Relaxed point defects in MgCaW2N4 (P-3m1)

Each is one defect in a periodic cell, named by the atoms that it adds and removes. Nearby atoms may have rearranged, and its site needn't be the most stable one. Unless it was free, the lattice is the bulk crystal's, which may come from another functional.

One interstitial Mg atom (Ca12Mg13N48W24, charge +1, atomic moments summing to 0.9 μB), loosely relaxed in r2SCAN+rVV10:
97
Lattice="8.8625 5.1168 0 0 10.2336 0 0 0 10.9768" pbc="T T T"
Mg 4.419 2.552 0.01
Mg 5.823 5.103 0.012
Mg 2.984 5.199 0.015
Mg 4.487 7.608 0.013
Mg 1.476 7.686 0.009
Mg 7.391 7.671 0.008
Mg 5.99 10.219 0.013
Mg 8.828 10.317 0.013
Mg 7.327 12.726 0.014
Mg 1.48 0.858 0.449
N 4.411 4.259 1.335
N 2.961 6.845 1.336
N 5.92 6.808 1.336
N 7.403 9.378 1.336
N 5.892 11.922 1.337
N 8.857 11.959 1.335
N -0.001 1.708 1.353
N 7.327 4.233 1.354
N 1.474 4.333 1.355
N 4.491 9.346 1.355
N 1.481 9.387 1.362
N 2.953 11.936 1.367
W 2.947 3.44 2.646
W 5.889 3.404 2.637
W 1.474 5.991 2.638
W 4.429 5.969 2.633
W 7.361 5.956 2.644
W 2.973 8.522 2.646
W 5.925 8.518 2.637
W 8.861 8.555 2.644
W 4.445 11.072 2.647
W 7.384 11.089 2.633
W 8.834 13.636 2.644
W 1.482 11.084 2.816
N 2.993 1.737 3.923
N 1.473 4.28 3.891
N 4.426 4.271 3.887
N 7.37 4.259 3.889
N 2.959 6.825 3.886
N 5.902 6.817 3.886
N 8.825 6.843 3.919
N 1.469 9.331 3.921
N 4.444 9.373 3.891
N 7.386 9.389 3.886
N 5.908 11.933 3.886
N 8.853 11.941 3.887
Ca 1.475 2.563 5.496
Ca 4.443 2.566 5.492
Ca 2.954 5.117 5.482
Ca 5.906 5.119 5.483
Ca 8.858 5.115 5.497
Ca 1.476 7.66 5.491
Ca 4.43 7.674 5.484
Ca 7.373 7.682 5.49
Ca 2.955 10.232 5.492
Ca 5.907 10.234 5.484
Ca 8.858 10.234 5.483
Ca 7.384 12.791 5.482
N 2.96 3.415 7.091
N 5.909 3.411 7.093
N 1.477 5.967 7.093
N 4.43 5.968 7.094
N 7.377 5.971 7.09
N 2.954 8.517 7.09
N 5.907 8.528 7.092
N 8.855 8.533 7.09
N 1.478 11.085 7.084
N 4.438 11.091 7.091
N 7.384 11.087 7.094
N 8.86 13.636 7.091
W 2.964 1.711 8.335
W 1.477 4.277 8.33
W 4.436 4.265 8.347
W 7.373 4.256 8.331
W 0 6.816 8.347
W 2.955 6.813 8.348
W 5.903 6.824 8.345
W 8.854 6.826 8.333
W 1.476 9.366 8.333
W 4.442 9.374 8.328
W 7.38 9.383 8.345
W 5.915 11.942 8.349
N 1.472 0.851 9.568
N 2.977 3.436 9.635
N 5.906 3.411 9.65
N 1.475 5.969 9.649
N 4.429 5.97 9.645
N 7.347 5.98 9.633
N 2.96 8.49 9.632
N 5.905 8.528 9.648
N 8.832 8.555 9.632
N 4.463 11.096 9.634
N 7.382 11.086 9.645
N 8.851 13.609 9.634
Mg 1.47 3.027 10.872
Mg 8.464 4.889 10.871
Mg 3.353 9.997 10.873

One interstitial W atom (Ca12Mg12N48W25, charge +2), loosely relaxed in r2SCAN+rVV10:
97
Lattice="8.8625 5.1168 0 0 10.2336 0 0 0 10.9768" pbc="T T T"
N 0.001 1.739 1.231
N 1.498 9.369 1.23
N 7.355 14.479 1.232
N 1.484 4.276 1.29
N 4.417 4.263 1.292
N 0.004 6.753 1.26
N 2.96 6.81 1.291
N 5.858 6.851 1.261
N 4.445 9.381 1.29
N 7.378 9.393 1.292
N 5.902 11.927 1.291
N 3.018 11.971 1.26
W 1.546 0.909 2.454
W 7.305 6.013 2.465
W 8.846 13.555 2.456
W 2.954 3.418 2.584
W 5.85 3.381 2.562
W 1.478 5.963 2.584
W 4.42 5.969 2.583
W 3.009 8.495 2.557
W 5.903 8.537 2.583
W 8.859 8.592 2.561
W 4.436 11.087 2.584
W 7.378 11.081 2.584
N 7.265 4.199 3.71
N 8.857 6.96 3.709
N 1.612 9.302 3.707
N 2.955 1.709 3.815
N 1.473 4.27 3.844
N 4.427 4.259 3.844
N 2.961 6.821 3.84
N 5.909 6.821 3.819
N 4.436 9.375 3.841
N 7.387 9.386 3.843
N 5.9 11.939 3.845
N 8.859 11.936 3.816
W 0.025 10.222 4.276
Ca 1.471 2.522 5.494
Ca 4.437 2.562 5.482
Ca -0.001 5.109 5.482
Ca 2.954 5.115 5.478
Ca 5.939 5.127 5.495
Ca 7.391 7.644 5.495
Ca 1.454 7.694 5.497
Ca 4.425 7.678 5.482
Ca 2.925 10.243 5.497
Ca 5.909 10.234 5.478
Ca 7.413 12.815 5.494
Ca 8.852 5.121 6.394
N 0.001 3.393 7.101
N 2.961 3.409 7.087
N 1.472 5.963 7.088
N 4.429 5.976 7.089
N 2.94 8.536 7.102
N 5.901 8.525 7.089
N 4.434 11.093 7.088
N 7.391 11.081 7.087
N 5.925 13.653 7.101
N 7.254 6.046 7.248
N 0.002 8.384 7.247
N 1.601 11.155 7.246
W 1.482 4.261 8.343
W 4.431 4.268 8.343
W 2.951 6.818 8.345
W 4.433 9.386 8.345
W 7.382 9.379 8.344
W 5.913 11.936 8.343
W 0.001 1.749 8.45
W 0.002 6.766 8.392
W 5.86 6.85 8.396
W 1.516 9.358 8.447
W 3.003 11.966 8.391
W 7.348 4.242 8.45
N 2.965 3.432 9.648
N 1.487 5.949 9.648
N 4.405 5.97 9.65
N 5.894 8.55 9.65
N 4.454 11.087 9.648
N 7.372 11.066 9.648
N 1.505 0.871 9.703
N 5.877 3.395 9.657
N 7.355 5.986 9.707
N 2.981 8.512 9.659
N 8.861 8.562 9.658
N 8.86 13.611 9.704
Mg -0.001 0 10.932
Mg 1.491 2.588 10.936
Mg 4.442 2.564 10.936
Mg 0 5.105 10.936
Mg 2.953 5.116 10.945
Mg 5.878 5.113 10.938
Mg 1.492 7.652 10.938
Mg 4.423 7.679 10.938
Mg 7.373 7.702 10.939
Mg 2.982 10.232 10.937
Mg 5.908 10.234 10.945
Mg 7.367 12.764 10.937

One interstitial W atom (Ca12Mg12N48W25, charge +1, atomic moments summing to 0.8 μB), loosely relaxed in r2SCAN+rVV10:
97
Lattice="8.8625 5.1168 0 0 10.2336 0 0 0 10.9768" pbc="T T T"
N 7.32 4.253 1.229
N 0.011 6.739 1.245
N 8.84 6.883 1.23
N 3.033 11.97 1.245
N 1.477 4.276 1.286
N 4.416 4.265 1.283
N 2.954 6.799 1.28
N 5.859 6.85 1.253
N 1.486 9.375 1.286
N 4.452 9.391 1.28
N 7.377 9.392 1.283
N 5.897 11.932 1.286
W 1.485 1.003 2.434
W 8.734 13.563 2.433
W 7.3 6.017 2.503
W 2.953 3.433 2.576
W 5.858 3.399 2.563
W 1.472 5.958 2.587
W 4.418 5.963 2.575
W 3.03 8.483 2.562
W 5.907 8.54 2.574
W 8.847 8.575 2.563
W 4.439 11.096 2.587
W 7.366 11.074 2.576
N 2.948 1.731 3.799
N 1.467 4.258 3.849
N 4.425 4.262 3.842
N 7.266 4.29 3.768
N 2.973 6.781 3.838
N 5.896 6.828 3.823
N 8.782 6.911 3.77
N 4.477 9.384 3.837
N 7.383 9.385 3.842
N 5.909 11.949 3.85
N 8.837 11.931 3.798
N 1.871 9.157 3.968
W 0.304 10.056 4.161
Ca 1.456 2.495 5.458
Ca 4.441 2.569 5.465
Ca 2.948 5.095 5.469
Ca 5.912 5.141 5.475
Ca 4.401 7.693 5.456
Ca 7.367 7.659 5.475
Ca 5.924 10.25 5.469
Ca 8.857 10.219 5.466
Ca 7.43 12.842 5.457
Ca 1.471 7.61 5.563
Ca 3.008 10.272 5.564
Ca 8.82 5.14 6.287
N 2.951 3.398 7.08
N 5.925 3.426 7.091
N 1.469 5.935 7.105
N 4.417 5.982 7.083
N 2.94 8.536 7.121
N 5.891 8.533 7.083
N 8.858 8.507 7.091
N 4.457 11.111 7.105
N 7.395 11.096 7.08
N 1.57 0.91 7.232
N 7.252 6.046 7.219
N 8.859 13.534 7.232
W 1.476 4.255 8.344
W 4.426 4.268 8.337
W 7.379 9.384 8.337
W 5.916 11.945 8.344
W 2.991 1.728 8.387
W 7.347 4.251 8.439
W 2.947 6.817 8.353
W 5.857 6.852 8.385
W 8.855 6.862 8.439
W 1.501 9.367 8.444
W 4.432 9.39 8.353
W 8.861 11.896 8.388
N 2.962 3.431 9.642
N 1.48 5.949 9.647
N 4.403 5.971 9.644
N 5.892 8.551 9.644
N 4.451 11.093 9.647
N 7.372 11.069 9.643
N 1.493 0.871 9.706
N 5.876 3.403 9.653
N 7.35 5.99 9.698
N 2.971 8.518 9.665
N 8.853 8.559 9.653
N 8.854 13.621 9.706
Mg 1.493 2.594 10.936
Mg 4.442 2.566 10.941
Mg 2.947 5.119 10.949
Mg 5.871 5.125 10.942
Mg 4.419 7.682 10.947
Mg 7.359 7.702 10.943
Mg 5.902 10.238 10.949
Mg 8.861 10.22 10.941
Mg 7.362 12.76 10.936
Mg 8.855 5.121 10.954
Mg 1.486 7.66 10.963
Mg 2.971 10.232 10.963

N in place of one Ca atom (Ca11Mg12N49W24, charge -3), loosely relaxed in r2SCAN+rVV10:
96
Lattice="8.8625 5.1168 0 0 10.2336 0 0 0 10.9768" pbc="T T T"
Mg 1.48 2.582 0.008
Mg 7.386 7.699 0.01
N 1.489 9.374 1.25
N 7.378 14.491 1.248
N 0.002 1.719 1.298
N 2.959 1.713 1.31
N 1.484 4.264 1.316
N 4.419 4.265 1.304
N 0.003 6.801 1.287
N 2.965 6.805 1.296
N 5.907 6.831 1.312
N 4.448 9.38 1.305
N 7.384 9.379 1.316
N 5.901 11.92 1.294
W 0 3.405 2.613
W 2.956 3.408 2.623
W 1.481 5.961 2.606
W 4.44 5.964 2.612
W 7.391 5.954 2.585
W -0.001 8.521 2.554
W 2.957 8.522 2.567
W 5.906 8.525 2.624
W 1.472 11.073 2.585
W 4.421 11.081 2.61
W 7.381 11.077 2.606
W 5.903 13.636 2.565
N 1.492 9.348 3.723
N 7.372 14.459 3.719
N 0.001 1.67 3.826
N 0.002 6.817 3.84
N 1.484 4.245 3.894
N 4.475 4.268 3.881
N 2.957 6.827 3.856
N 5.926 6.802 3.878
N 4.39 9.385 3.883
N 7.383 9.362 3.894
N 2.941 11.922 3.878
N 5.904 11.94 3.855
Ca 1.422 7.747 5.444
Ca 7.436 12.842 5.435
Ca 1.4 2.433 5.492
Ca 4.433 2.562 5.479
Ca 0.005 5.121 5.479
Ca 3.003 5.126 5.477
Ca 6.27 5.078 5.49
Ca 7.466 7.553 5.493
Ca 4.436 7.67 5.481
Ca 2.628 10.201 5.482
Ca 5.868 10.238 5.476
N 8.84 14.427 5.862
N 0.003 3.422 7.099
N 2.943 3.42 7.082
N 5.923 3.44 7.106
N 1.481 5.998 7.075
N 4.476 5.975 7.083
N 5.926 8.535 7.084
N 2.945 8.558 7.104
N 4.394 11.094 7.078
N 7.385 11.112 7.076
N 1.478 0.899 7.208
N 7.388 6.02 7.217
N 8.857 13.929 7.151
W 1.482 4.292 8.347
W 4.435 4.284 8.349
W 0.001 6.846 8.331
W 2.959 6.843 8.342
W 4.434 9.402 8.348
W 7.387 9.409 8.348
W 5.908 11.959 8.342
W 0.004 1.74 8.403
W 2.959 1.739 8.38
W 7.364 4.328 8.429
W 5.911 6.857 8.385
W 1.503 9.444 8.421
N 1.482 5.991 9.639
N 7.381 11.108 9.641
N 1.494 0.905 9.715
N 2.955 3.448 9.657
N 5.879 3.417 9.667
N 0.002 3.46 9.666
N 4.422 5.987 9.654
N 7.371 6.024 9.72
N 0.002 8.54 9.657
N 2.984 8.534 9.664
N 5.908 8.566 9.658
N 4.441 11.103 9.652
Mg 0.002 0.018 10.975
Mg 4.427 2.567 10.969
Mg 0.002 5.132 10.964
Mg 2.956 5.128 10.968
Mg 5.899 5.13 10.975
Mg 1.482 7.678 10.953
Mg 4.437 7.683 10.971
Mg 2.965 10.245 10.974
Mg 5.91 10.244 10.968
Mg 7.384 12.795 10.954

N in place of one Mg atom (Ca12Mg11N49W24, charge -1), loosely relaxed in r2SCAN+rVV10:
96
Lattice="8.8625 5.1168 0 0 10.2336 0 0 0 10.9768" pbc="T T T"
Mg 1.414 2.465 0.004
Mg 4.389 2.562 0.018
Mg 0.006 5.122 0.006
Mg 2.974 5.115 0.007
Mg 6.078 5.107 0.013
Mg 7.438 7.614 0.023
Mg 4.447 7.668 0.002
Mg 5.883 10.215 0.009
Mg 1.484 7.718 0.06
Mg 7.266 12.745 0.146
N 2.935 1.703 1.324
N 1.471 4.266 1.321
N 4.429 4.263 1.342
N 2.957 6.823 1.324
N 5.912 6.819 1.331
N 4.417 9.378 1.324
N 7.38 9.386 1.328
N 8.852 11.948 1.328
N 8.849 6.856 1.382
N 1.5 9.355 1.378
N 5.863 11.926 1.358
N 7.278 4.256 1.487
W 1.452 0.848 2.613
W 2.934 3.415 2.627
W 1.467 5.977 2.625
W 4.425 5.97 2.628
W 7.379 5.969 2.645
W 2.951 8.528 2.639
W 5.904 8.531 2.626
W 8.853 8.539 2.638
W 4.407 11.08 2.632
W 7.372 11.087 2.64
W 8.839 13.664 2.633
W 5.869 3.412 2.689
N 2.937 1.711 3.881
N 1.471 4.282 3.886
N 4.401 4.272 3.907
N 7.37 4.269 3.938
N 2.953 6.821 3.883
N 5.908 6.829 3.89
N 8.861 6.836 3.896
N 1.473 9.386 3.889
N 4.433 9.382 3.888
N 7.376 9.388 3.892
N 5.887 11.925 3.908
N 8.854 11.948 3.885
Ca 0.01 0.017 5.479
Ca 1.482 2.585 5.473
Ca 4.432 2.568 5.49
Ca 2.953 5.132 5.477
Ca 5.901 5.128 5.492
Ca 1.489 7.681 5.462
Ca 4.444 7.676 5.465
Ca 7.394 7.683 5.481
Ca 2.966 10.249 5.459
Ca 5.911 10.236 5.485
Ca 8.86 10.244 5.476
Ca 7.384 12.795 5.495
N 0.032 8.538 7.04
N 1.496 0.894 7.051
N 0.009 3.431 7.096
N 2.964 3.436 7.089
N 5.925 3.435 7.131
N 1.501 5.964 7.077
N 4.443 5.972 7.092
N 7.389 5.986 7.098
N 3.006 8.533 7.058
N 5.923 8.557 7.085
N 4.455 11.104 7.091
N 7.387 11.1 7.095
W 2.968 1.729 8.327
W 0.036 6.795 8.306
W 2.977 6.832 8.339
W 5.912 6.872 8.325
W 1.567 9.428 8.264
W 4.456 9.399 8.343
W 0.009 1.728 8.353
W 1.493 4.272 8.351
W 4.427 4.267 8.357
W 7.425 4.303 8.399
W 7.396 9.406 8.356
W 5.912 11.96 8.365
N 0.208 8.513 9.43
N 1.517 0.878 9.568
N 0.013 3.425 9.648
N 2.949 3.421 9.645
N 5.852 3.418 9.644
N 1.492 5.988 9.637
N 4.449 5.981 9.641
N 7.319 6.097 9.568
N 2.971 8.544 9.622
N 5.917 8.55 9.642
N 4.432 11.096 9.643
N 7.398 11.128 9.659
N 8.328 14.221 10.356
Mg 2.836 10.233 10.973

N in place of one Mg atom (Ca12Mg11N49W24, charge -3), loosely relaxed in r2SCAN+rVV10:
96
Lattice="8.8625 5.1168 0 0 10.2336 0 0 0 10.9768" pbc="T T T"
Mg 1.582 7.66 0.142
Mg 7.343 12.795 0.102
N 2.94 1.706 1.323
N 1.475 4.268 1.329
N 4.436 4.266 1.338
N 2.987 6.81 1.349
N 5.918 6.819 1.328
N 4.426 9.383 1.329
N 7.385 9.39 1.328
N 5.889 11.942 1.342
N 8.861 11.942 1.346
N 8.852 6.86 1.378
N 1.51 9.362 1.395
N 7.319 4.249 1.459
W 1.456 0.85 2.619
W 2.938 3.415 2.626
W 1.473 5.974 2.642
W 4.435 5.97 2.634
W 7.387 5.968 2.638
W 5.909 8.538 2.626
W 8.856 8.54 2.64
W 4.417 11.089 2.628
W 7.378 11.095 2.639
W 8.851 13.665 2.639
W 5.885 3.417 2.675
W 2.961 8.534 2.657
N 2.934 1.709 3.879
N 1.471 4.275 3.894
N 4.407 4.271 3.901
N 7.378 4.27 3.934
N 2.953 6.826 3.902
N 5.911 6.834 3.887
N 8.857 6.828 3.899
N 1.473 9.389 3.909
N 4.44 9.394 3.894
N 7.377 9.401 3.89
N 5.898 11.941 3.904
N 8.856 11.954 3.902
Ca 1.462 2.572 5.49
Ca 4.41 2.565 5.486
Ca 2.944 5.129 5.487
Ca 5.895 5.133 5.491
Ca 8.854 5.124 5.534
Ca 1.464 7.697 5.522
Ca 4.437 7.691 5.481
Ca 7.385 7.706 5.482
Ca 2.954 10.252 5.486
Ca 5.909 10.262 5.497
Ca 8.853 10.252 5.497
Ca 7.384 12.816 5.544
N 7.365 6.04 7.04
N 1.487 0.877 7.066
N 2.936 3.425 7.067
N 5.857 3.418 7.061
N 1.49 5.968 7.076
N 4.413 5.989 7.059
N 2.983 8.542 7.069
N 8.861 8.546 7.086
N 5.911 8.579 7.065
N 4.442 11.107 7.08
N 7.388 11.104 7.097
N 8.851 13.677 7.154
W 2.953 1.723 8.324
W 1.48 4.261 8.344
W 4.397 4.277 8.324
W 7.286 4.361 8.342
W 2.971 6.83 8.336
W 5.884 6.884 8.298
W 1.56 9.388 8.342
W 4.453 9.41 8.338
W 7.389 9.411 8.348
W 0.063 6.797 8.351
W 8.852 6.837 8.352
W 5.903 11.972 8.36
N 7.273 6.11 9.547
N 1.511 0.876 9.585
N 2.934 3.412 9.64
N 5.793 3.448 9.616
N 1.518 5.923 9.645
N 4.432 5.987 9.629
N 3.04 8.545 9.635
N 5.913 8.561 9.637
N 0.495 8.302 9.679
N 8.86 8.543 9.654
N 4.419 11.102 9.651
N 7.396 11.122 9.665
N 8.239 14.151 9.998
Mg 1.412 2.465 10.966
Mg 4.4 2.565 10.97
Mg 0.01 5.128 10.969
Mg 2.989 5.097 10.966
Mg 6.108 5.094 10.958
Mg 7.436 7.615 10.976
Mg 4.475 7.669 10.963
Mg 2.832 10.225 10.963
Mg 5.894 10.238 10.968

N in place of one Mg atom (Ca12Mg11N49W24, charge -2, atomic moments summing to 0.8 μB), loosely relaxed in r2SCAN+rVV10:
96
Lattice="8.8625 5.1168 0 0 10.2336 0 0 0 10.9768" pbc="T T T"
Mg 0.002 5.119 0.005
Mg 7.436 7.602 0
Mg 1.584 7.636 0.176
Mg 7.28 12.741 0.18
N 2.939 1.706 1.324
N 1.474 4.27 1.332
N 4.433 4.266 1.336
N 5.915 6.822 1.326
N 4.424 9.384 1.334
N 7.383 9.388 1.333
N 7.331 4.25 1.418
N 2.992 6.808 1.357
N 8.856 6.86 1.375
N 1.512 9.362 1.397
N 5.864 11.927 1.357
N 8.86 11.935 1.35
W 1.456 0.85 2.618
W 2.937 3.417 2.627
W 1.473 5.973 2.648
W 4.436 5.971 2.635
W 7.39 5.968 2.624
W 5.91 8.537 2.627
W 8.855 8.54 2.641
W 4.412 11.088 2.634
W 7.376 11.09 2.649
W 8.853 13.664 2.634
W 5.885 3.417 2.667
W 2.962 8.535 2.66
N 2.931 1.713 3.878
N 1.469 4.278 3.896
N 4.405 4.275 3.898
N 7.378 4.272 3.915
N 2.955 6.827 3.905
N 5.916 6.833 3.881
N 8.857 6.828 3.893
N 1.473 9.39 3.907
N 4.443 9.395 3.896
N 7.379 9.398 3.895
N 5.895 11.944 3.907
N 8.856 11.954 3.905
Ca 1.462 2.58 5.48
Ca 4.406 2.572 5.48
Ca 2.938 5.141 5.494
Ca 5.891 5.14 5.472
Ca 8.857 5.128 5.508
Ca 1.47 7.702 5.515
Ca 4.447 7.694 5.478
Ca 7.389 7.705 5.476
Ca 2.963 10.257 5.472
Ca 5.916 10.265 5.499
Ca 8.854 10.255 5.506
Ca 7.385 12.82 5.529
N 7.37 6.036 7.043
N 1.489 0.897 7.055
N 2.932 3.44 7.071
N 5.857 3.429 7.055
N 1.472 5.986 7.102
N 4.415 5.998 7.069
N 2.996 8.549 7.06
N 5.925 8.575 7.073
N 8.86 8.55 7.096
N 4.445 11.116 7.079
N 7.396 11.119 7.114
N 0 8.567 7.156
W 2.959 1.74 8.322
W 4.393 4.29 8.328
W 7.261 4.363 8.302
W 2.974 6.841 8.343
W 5.896 6.877 8.312
W 1.584 9.443 8.312
W 4.464 9.413 8.336
W 1.475 4.277 8.354
W 0.058 6.838 8.39
W 8.859 6.832 8.351
W 7.391 9.413 8.355
W 5.895 11.971 8.356
N 1.524 0.892 9.579
N 2.932 3.426 9.64
N 5.789 3.455 9.611
N 4.432 5.994 9.636
N 7.304 6.054 9.566
N 3.052 8.562 9.618
N 5.922 8.556 9.639
N 4.424 11.11 9.646
N 1.511 5.947 9.66
N 0.61 8.419 9.71
N 8.86 8.538 9.655
N 7.389 11.106 9.669
N 8.176 13.806 9.849
Mg 1.415 2.474 10.972
Mg 4.385 2.562 10.971
Mg 2.979 5.1 10.976
Mg 6.04 5.104 10.965
Mg 4.472 7.678 10.968
Mg 2.831 10.222 10.967
Mg 5.886 10.223 10.974

N in place of one W atom (Ca12Mg12N49W23, charge -1), loosely relaxed in r2SCAN+rVV10:
96
Lattice="8.8625 5.1168 0 0 10.2336 0 0 0 10.9768" pbc="T T T"
Mg 0.003 5.078 0.004
Mg 2.955 5.083 0.01
Mg 5.923 5.129 0.009
Mg 8.853 5.187 0.048
Mg 5.899 10.255 0.009
Mg 1.48 2.5 0.132
Mg 2.963 10.307 0.09
N 1.48 4.211 1.341
N 4.476 4.279 1.325
N -0.001 6.761 1.314
N 2.953 6.786 1.314
N 5.884 6.823 1.33
N 8.697 6.925 1.285
N 4.432 9.381 1.329
N 7.353 9.399 1.33
N 3.089 12.006 1.314
N 5.948 11.953 1.324
N 7.426 14.511 1.326
N 1.488 9.356 1.435
W 3.031 3.351 2.625
W 1.479 5.905 2.624
W 4.437 5.957 2.62
W 7.406 6.024 2.624
W 0 8.394 2.615
W 3.02 8.453 2.621
W 5.89 8.536 2.626
W 8.802 8.481 2.622
N 1.027 10.196 2.621
W 4.441 11.116 2.629
W 7.375 11.069 2.621
W 5.949 13.651 2.621
N 1.484 9.353 3.753
N 1.479 4.207 3.858
N 4.47 4.272 3.877
N 0.001 6.765 3.891
N 2.956 6.787 3.89
N 5.89 6.823 3.876
N 8.703 6.915 3.925
N 4.427 9.382 3.882
N 7.36 9.392 3.876
N 3.069 11.999 3.885
N 5.94 11.957 3.882
N 7.425 14.513 3.874
Ca 1.476 2.521 5.369
Ca 2.958 10.281 5.42
Ca 4.468 2.585 5.503
Ca 0.009 5.088 5.485
Ca 2.951 5.089 5.473
Ca 5.925 5.129 5.479
Ca 8.858 5.172 5.462
Ca 1.478 7.692 5.489
Ca 4.418 7.68 5.488
Ca 7.33 7.719 5.521
Ca 5.895 10.256 5.477
Ca 7.405 12.802 5.486
N 1.482 0.861 7.1
N 0.008 3.406 7.091
N 2.949 3.406 7.089
N 5.93 3.426 7.1
N 1.481 5.98 7.081
N 4.431 5.973 7.089
N 7.391 5.981 7.097
N 0.012 8.549 7.092
N 5.882 8.55 7.11
N 2.947 8.55 7.093
N 4.425 11.095 7.095
N 7.391 11.092 7.089
W 1.48 4.262 8.346
W 0.006 6.829 8.35
W 0.005 1.715 8.358
W 2.954 1.716 8.36
W 4.434 4.269 8.35
W 7.396 4.276 8.357
W 2.954 6.829 8.351
W 5.904 6.831 8.354
W 1.48 9.394 8.366
W 4.42 9.396 8.362
W 7.387 9.39 8.351
W 5.915 11.948 8.351
N 0.002 3.419 9.641
N 2.952 3.419 9.644
N 5.917 3.424 9.649
N 1.477 5.963 9.646
N 4.427 5.974 9.649
N 7.378 5.981 9.645
N 4.436 11.097 9.649
N 7.39 11.093 9.647
N 1.479 0.862 9.671
N 0.01 8.541 9.666
N 2.939 8.543 9.673
N 5.895 8.543 9.651
Mg 4.462 2.581 10.973
Mg 1.471 7.633 10.964
Mg 4.419 7.68 10.975
Mg 7.341 7.708 10.96
Mg 7.397 12.803 10.974

N in place of one W atom (Ca12Mg12N49W23, charge -3), loosely relaxed in r2SCAN+rVV10:
96
Lattice="8.8625 5.1168 0 0 10.2336 0 0 0 10.9768" pbc="T T T"
Mg 0.013 5.076 0.004
Mg 2.967 5.074 0.006
Mg 5.95 5.126 0.004
Mg 4.396 7.683 0.01
Mg 5.883 10.259 0.009
Mg 7.428 12.801 0.005
Mg 0.062 0.042 0.132
Mg 1.471 2.483 0.133
Mg 2.9 10.264 0.164
N 8.621 6.962 1.18
N 3.103 1.793 1.301
N 1.501 4.202 1.324
N 4.495 4.281 1.313
N 0.016 6.759 1.313
N 2.961 6.758 1.307
N 5.869 6.828 1.313
N 1.475 9.207 1.301
N 4.418 9.389 1.323
N 7.359 9.412 1.313
N 5.967 11.966 1.306
N 7.452 14.508 1.324
W 3.038 3.362 2.616
W 1.492 5.902 2.612
W 4.437 5.963 2.61
W 7.387 6.042 2.594
W 0.084 8.478 2.615
W 2.931 8.484 2.628
W 5.874 8.546 2.611
W 8.8 8.491 2.592
W 4.457 11.128 2.627
W 7.393 11.085 2.61
W 5.973 13.665 2.612
N 0.764 1.255 3.317
N 1.488 4.197 3.859
N 4.492 4.275 3.868
N 0.018 6.763 3.869
N 2.96 6.758 3.874
N 5.882 6.839 3.862
N 1.495 9.158 3.903
N 4.422 9.386 3.87
N 7.356 9.394 3.863
N 3.154 12.033 3.903
N 5.966 11.965 3.875
N 7.448 14.52 3.861
N 8.612 6.968 4.008
Ca 2.906 10.26 5.3
Ca 1.514 2.498 5.403
Ca 0.007 5.068 5.446
Ca 5.954 5.134 5.448
Ca 0.069 10.23 5.403
Ca 2.971 5.065 5.452
Ca 1.495 7.601 5.503
Ca 4.395 7.685 5.45
Ca 5.881 10.259 5.451
Ca 4.504 12.812 5.503
Ca 7.437 12.802 5.453
Ca 7.299 7.725 5.56
N 0.013 3.393 7.08
N 2.958 3.391 7.083
N 1.486 5.928 7.087
N 4.439 5.963 7.068
N 7.407 5.966 7.08
N 0.019 8.534 7.083
N 2.95 8.541 7.08
N 5.868 8.55 7.098
N 1.488 11.079 7.097
N 4.416 11.082 7.081
N 7.395 11.082 7.068
N 5.948 13.657 7.087
W 1.484 4.245 8.344
W 4.444 4.26 8.338
W 0.009 6.811 8.338
W 2.962 6.812 8.338
W 5.907 6.818 8.338
W 4.417 9.389 8.347
W 7.388 9.383 8.337
W 5.92 11.937 8.338
W 7.406 14.5 8.345
W 0.008 1.701 8.355
W 1.486 9.378 8.356
W 2.959 11.932 8.356
N 0.002 3.415 9.629
N 2.961 3.407 9.638
N 1.483 5.95 9.64
N 4.436 5.964 9.636
N 7.382 5.964 9.629
N 0.006 8.522 9.638
N 2.955 8.522 9.64
N 5.885 8.54 9.637
N 4.435 11.086 9.64
N 7.391 11.083 9.636
N 5.927 13.648 9.64
N 1.482 11.081 9.664
Mg 7.308 7.719 10.913
Mg 1.485 7.634 10.968
Mg 4.47 12.806 10.968
